Relaxed crystal structures

CsUO3Cl (P21/m), relaxed in PBE:
{"group": "P2_1/m", "cell": {"a": 9.158, "b": 4.171, "c": 7.909, "beta": 105.62}, "sites": [["Cs", "2e", 0.2604, 0.25, 0.6456], ["U", "2e", 0.8344, 0.25, 0.8866], ["O", "2e", 0.7633, 0.25, 0.082], ["O", "2e", 0.8847, 0.25, 0.6762], ["O", "2e", 0.0797, 0.25, 0.0518], ["Cl", "2e", 0.4015, 0.25, 0.2693]]}

CrO2Cl2 (Fdd2), relaxed in PBE:
{"group": "Fdd2", "cell": {"a": 18.321, "b": 11.642, "c": 5.856}, "sites": [["Cr", "8a", 0, 0, 0.5], ["O", "16b", 0.0605, 0.9447, 0.6556], ["Cl", "16b", 0.0479, 0.1296, 0.2949]]}
